Hexagonal Ta3Sn2PbSe6 from first principles

This crystal was modelled from TaSnSe2 (P-6m2; itself a constructed crystal) by replacing 33.3% of the Sn by Pb in an ordered pattern.

Structure relaxed by r2SCAN in our DFT code. Relaxed separately: the hybrid HSE06 (our DFT code), PBEsol (our DFT code) and the machine-learned potential PET-MAD-S 1.6.

Computing times, on virtual CPUs of a shared AMD EPYC server
Method | k-points | One run
r2SCAN (our DFT code) | 6×6×4 | 84 s on 1 CPU
r2SCAN (VASP) | 6×6×4 | not given
PBEsol (our DFT code) | 6×6×4 | 63 s on 1 CPU
MS-PBEl (VASP) | 6×6×4 | not given
r2SCAN+SOC (our DFT code) | 6×6×4 | 2.3 min on 8 CPUs
HSE06 (our DFT code) | 6×6×4 | 69 s on 8 CPUs
PET-MAD-S 1.6 | n/a | under 1 s on 1 CPU
One run is the wall time to compute the 12-atom cell from scratch, at fixed geometry with those k-points, plus any analysis of its bands, orbitals and charges, which differs between methods.

HSE06 tends to make a metal's bands too wide and its moments too large, so a GGA is often nearer to measurement. The density of states is a broadened average over interpolated bands, and can be 20% or more from the value at the Fermi level itself. The k-mesh alone can make changes of about 3% in the density of states, so its trend here is hardly resolved.

The crystal is hexagonal (P-62m). Its primitive cell in POSCAR format:
Ta3Sn2PbSe6
1.0
2.9879 0 -5.1753
2.9879 0 5.1753
0 -9.326 0
Se Pb Sn Ta
6 1 2 3
Direct
0.6667 0.3333 0.6762
0 0 0.6784
0.3333 0.6667 0.6784
0.6667 0.3333 0.3238
0 0 0.3216
0.3333 0.6667 0.3216
0.6667 0.3333 0
0 0 0
0.3333 0.6667 0
0.0013 0.6679 0.5
0.3321 0.3333 0.5
0.6667 0.9987 0.5

Formation energy (eV/atom): r2SCAN gives −0.700, HSE06 gives −0.714, PBEsol gives −0.666, PET-MAD-S 1.6 gives −0.713
Volume per atom (Å³): r2SCAN gives 24.04, HSE06 gives 23.77, PBEsol gives 23.21, PET-MAD-S 1.6 gives 24.15
Bulk modulus (GPa): HSE06 gives 62, PBEsol gives 66, PET-MAD-S 1.6 gives 56
Density of states within 0.4 eV of E_F (states/eV per atom): r2SCAN gives 0.41, HSE06 gives 0.36, PBEsol gives 0.41

It has no band gap in r2SCAN. It has none in HSE06 either.

At 0 K, PBEsol finds no imaginary vibration at the zone centre.